Relaxed structures from a DFT study of TiF4 adsorbed on Si/Ti-terminated C54-TiSi2(131) (axes a < b < c)

They can include metastable forms and reference structures, such as a clean host or a free molecule. Learned potentials proposed many of the starting structures, and made any amorphous part.

A slab (F4Si48Ti25), relaxed in rev-vdW-DF2 with the first 36 atoms held:
77
Lattice="11.2998 0 0 -0.3276 9.7828 0 0 0 25" pbc="T T F"
Ti 2.534 0.134 6.02
Si -0.004 1.211 6
Si 8.731 2.317 6.04
Ti 6.192 3.394 6.02
Si 3.653 4.472 6
Si 1.088 5.578 6.04
Ti 9.849 6.655 6.02
Si 7.311 7.733 6
Si 4.746 8.839 6.04
Si 6.667 0.95 6.575
Si 4.103 2.057 6.615
Ti 1.564 3.134 6.596
Si 10.325 4.211 6.575
Si 7.76 5.317 6.615
Ti 5.221 6.395 6.596
Si 2.682 7.472 6.575
Si 0.117 8.578 6.615
Ti 8.879 9.656 6.596
Si 4.083 0.167 8.302
Si 1.518 1.274 8.342
Ti 10.279 2.351 8.322
Si 7.74 3.428 8.302
Si 5.175 4.535 8.342
Ti 2.636 5.612 8.322
Si 0.098 6.689 8.302
Si 8.832 7.796 8.342
Ti 6.294 8.873 8.322
Si 8.189 1.013 8.918
Ti 5.651 2.09 8.898
Si 3.112 3.168 8.878
Si 0.547 4.274 8.918
Ti 9.308 5.351 8.898
Si 6.769 6.428 8.878
Si 4.204 7.535 8.918
Ti 1.666 8.612 8.898
Si 10.427 9.69 8.878
Si 0.509 2.392 10.631
Si 4.175 5.648 10.627
Si 7.841 8.899 10.617
Si 5.621 0.242 10.657
Ti 3.05 1.335 10.688
Si 9.251 3.52 10.686
Ti 6.713 4.591 10.66
Si 1.616 6.787 10.693
Ti 10.365 7.85 10.681
Ti 9.729 1.036 11.183
Si 7.225 2.138 11.195
Ti 2.088 4.304 11.191
Si 10.889 5.407 11.178
Ti 5.758 7.555 11.186
Si 3.259 8.675 11.21
Si 0.949 0.002 11.281
Si 4.631 3.255 11.293
Si 8.268 6.52 11.283
Ti 7.138 0.252 12.878
Si 4.696 1.256 12.89
Ti 10.771 3.547 12.898
Si 8.333 4.528 12.875
Ti 3.148 6.8 12.904
Si 0.697 7.814 12.9
Si 1.954 2.489 12.966
Si 5.623 5.739 12.972
Si 9.283 8.989 12.969
Si 11.202 1.056 13.45
Si 8.755 2.063 13.512
Si 3.564 4.315 13.452
Si 1.094 5.371 13.522
Ti 9.864 6.521 13.454
Si 7.276 7.553 13.488
Si 4.807 8.578 13.519
Ti 2.533 0.073 13.585
Ti 6.172 3.271 13.599
Ti 4.121 1.947 15.396
F 2.708 0.491 15.456
F 5.786 3.124 15.474
F 5.144 0.769 16.264
F 3.105 3.055 16.36

A slab (F4Si48Ti25), relaxed in rev-vdW-DF2 with the first 36 atoms held:
77
Lattice="11.2998 0 0 -0.3276 9.7828 0 0 0 25" pbc="T T F"
Ti 2.534 0.134 6.02
Si -0.004 1.211 6
Si 8.731 2.317 6.04
Ti 6.192 3.394 6.02
Si 3.653 4.472 6
Si 1.088 5.578 6.04
Ti 9.849 6.655 6.02
Si 7.311 7.733 6
Si 4.746 8.839 6.04
Si 6.667 0.95 6.575
Si 4.103 2.057 6.615
Ti 1.564 3.134 6.596
Si 10.325 4.211 6.575
Si 7.76 5.317 6.615
Ti 5.221 6.395 6.596
Si 2.682 7.472 6.575
Si 0.117 8.578 6.615
Ti 8.879 9.656 6.596
Si 4.083 0.167 8.302
Si 1.518 1.274 8.342
Ti 10.279 2.351 8.322
Si 7.74 3.428 8.302
Si 5.175 4.535 8.342
Ti 2.636 5.612 8.322
Si 0.098 6.689 8.302
Si 8.832 7.796 8.342
Ti 6.294 8.873 8.322
Si 8.189 1.013 8.918
Ti 5.651 2.09 8.898
Si 3.112 3.168 8.878
Si 0.547 4.274 8.918
Ti 9.308 5.351 8.898
Si 6.769 6.428 8.878
Si 4.204 7.535 8.918
Ti 1.666 8.612 8.898
Si 10.427 9.69 8.878
Si 0.519 2.393 10.625
Si 4.172 5.657 10.604
Si 7.84 8.901 10.646
Si 5.619 0.226 10.67
Ti 3.056 1.33 10.655
Si 9.246 3.516 10.689
Ti 6.706 4.575 10.667
Si 1.59 6.79 10.688
Ti 10.368 7.858 10.673
Ti 9.743 1.037 11.18
Si 7.213 2.12 11.208
Ti 2.079 4.325 11.179
Si 10.873 5.418 11.172
Ti 5.75 7.542 11.244
Si 3.23 8.674 11.2
Si 0.962 0.005 11.299
Si 4.599 3.289 11.274
Si 8.276 6.505 11.263
Si 4.658 1.296 12.725
Si 1.954 2.488 12.929
Ti 10.792 3.569 12.874
Ti 3.131 6.761 12.863
Si 0.709 7.839 12.945
Si 9.362 8.991 12.949
Si 8.302 4.551 12.958
Si 5.581 5.653 12.977
Ti 7.143 0.271 13.053
Si 8.783 2.169 13.424
Si 7.352 7.449 13.398
Si 4.714 8.563 13.445
Si 11.218 1.105 13.495
Si 3.502 4.31 13.489
Si 1.084 5.393 13.523
Ti 9.864 6.527 13.452
Ti 2.593 0.083 13.616
Ti 6.149 3.209 13.603
F 7.07 0.401 15.128
Ti 5.131 0.582 15.23
F 3.087 0.619 15.427
F 5.614 2.525 15.399
F 4.775 9.249 16.631

A slab (F4Si48Ti25), relaxed in rev-vdW-DF2 with the first 36 atoms held:
77
Lattice="11.2998 0 0 -0.3276 9.7828 0 0 0 25" pbc="T T F"
Ti 2.534 0.134 6.02
Si -0.004 1.211 6
Si 8.731 2.317 6.04
Ti 6.192 3.394 6.02
Si 3.653 4.472 6
Si 1.088 5.578 6.04
Ti 9.849 6.655 6.02
Si 7.311 7.733 6
Si 4.746 8.839 6.04
Si 6.667 0.95 6.575
Si 4.103 2.057 6.615
Ti 1.564 3.134 6.596
Si 10.325 4.211 6.575
Si 7.76 5.317 6.615
Ti 5.221 6.395 6.596
Si 2.682 7.472 6.575
Si 0.117 8.578 6.615
Ti 8.879 9.656 6.596
Si 4.083 0.167 8.302
Si 1.518 1.274 8.342
Ti 10.279 2.351 8.322
Si 7.74 3.428 8.302
Si 5.175 4.535 8.342
Ti 2.636 5.612 8.322
Si 0.098 6.689 8.302
Si 8.832 7.796 8.342
Ti 6.294 8.873 8.322
Si 8.189 1.013 8.918
Ti 5.651 2.09 8.898
Si 3.112 3.168 8.878
Si 0.547 4.274 8.918
Ti 9.308 5.351 8.898
Si 6.769 6.428 8.878
Si 4.204 7.535 8.918
Ti 1.666 8.612 8.898
Si 10.427 9.69 8.878
Si 0.52 2.393 10.625
Si 4.172 5.657 10.604
Si 7.84 8.9 10.646
Si 5.618 0.226 10.67
Ti 3.056 1.33 10.655
Si 9.246 3.516 10.689
Ti 6.706 4.574 10.667
Si 1.59 6.79 10.688
Ti 10.368 7.858 10.673
Ti 9.743 1.037 11.179
Si 7.213 2.12 11.208
Ti 2.079 4.325 11.18
Si 10.872 5.418 11.172
Ti 5.75 7.542 11.245
Si 3.23 8.674 11.2
Si 0.962 0.005 11.298
Si 4.599 3.289 11.275
Si 8.276 6.505 11.263
Si 4.658 1.295 12.725
Si 1.955 2.487 12.929
Ti 10.792 3.569 12.874
Ti 3.132 6.76 12.862
Si 0.708 7.839 12.946
Si 9.362 8.992 12.949
Si 8.301 4.551 12.958
Si 5.582 5.651 12.976
Ti 7.143 0.271 13.054
Si 8.783 2.169 13.423
Si 7.353 7.449 13.397
Si 4.714 8.563 13.445
Si 11.218 1.105 13.494
Si 3.502 4.311 13.489
Si 1.083 5.394 13.523
Ti 9.864 6.527 13.451
Ti 2.594 0.083 13.617
Ti 6.15 3.208 13.602
F 7.071 0.405 15.127
Ti 5.131 0.582 15.229
F 3.087 0.62 15.429
F 5.613 2.527 15.399
F 4.779 9.244 16.626

A slab (F4Si48Ti25), relaxed in rev-vdW-DF2 with the first 36 atoms held:
77
Lattice="11.2998 0 0 -0.3276 9.7828 0 0 0 25" pbc="T T F"
Ti 2.534 0.134 6.02
Si -0.004 1.211 6
Si 8.731 2.317 6.04
Ti 6.192 3.394 6.02
Si 3.653 4.472 6
Si 1.088 5.578 6.04
Ti 9.849 6.655 6.02
Si 7.311 7.733 6
Si 4.746 8.839 6.04
Si 6.667 0.95 6.575
Si 4.103 2.057 6.615
Ti 1.564 3.134 6.596
Si 10.325 4.211 6.575
Si 7.76 5.317 6.615
Ti 5.221 6.395 6.596
Si 2.682 7.472 6.575
Si 0.117 8.578 6.615
Ti 8.879 9.656 6.596
Si 4.083 0.167 8.302
Si 1.518 1.274 8.342
Ti 10.279 2.351 8.322
Si 7.74 3.428 8.302
Si 5.175 4.535 8.342
Ti 2.636 5.612 8.322
Si 0.098 6.689 8.302
Si 8.832 7.796 8.342
Ti 6.294 8.873 8.322
Si 8.189 1.013 8.918
Ti 5.651 2.09 8.898
Si 3.112 3.168 8.878
Si 0.547 4.274 8.918
Ti 9.308 5.351 8.898
Si 6.769 6.428 8.878
Si 4.204 7.535 8.918
Ti 1.666 8.612 8.898
Si 10.427 9.69 8.878
Si 0.513 2.383 10.644
Si 4.177 5.666 10.605
Si 7.827 8.913 10.62
Si 5.579 0.278 10.699
Ti 3.033 1.346 10.701
Si 9.293 3.483 10.651
Ti 6.702 4.593 10.656
Si 1.602 6.781 10.698
Ti 10.369 7.84 10.68
Ti 2.121 4.294 11.129
Ti 9.729 1.01 11.21
Si 7.234 2.156 11.205
Si 10.887 5.381 11.221
Si 8.276 6.524 11.249
Ti 5.741 7.578 11.201
Si 3.229 8.688 11.171
Si 4.618 3.269 11.262
Si 0.609 9.774 11.301
Si 8.244 4.577 12.75
Ti 7.123 0.286 12.877
Ti 3.163 6.83 12.869
Si 0.656 7.785 12.93
Si 4.681 1.342 12.954
Si 1.95 2.525 12.993
Si 5.615 5.749 12.968
Si 9.282 8.948 13.027
Ti 10.755 3.613 13.057
Si 3.618 4.322 13.447
Si 1.298 5.306 13.424
Si 7.184 7.637 13.447
Ti 2.52 0.034 13.45
Si 11.232 1.049 13.482
Si 8.753 2.046 13.507
Si 4.695 8.708 13.491
Ti 6.236 3.348 13.576
Ti 9.863 6.329 13.675
F 10.193 4.578 14.761
Ti 7.24 5.745 15.199
F 6.682 3.875 15.458
F 8.953 6.502 15.574
F 6.072 6.521 16.297
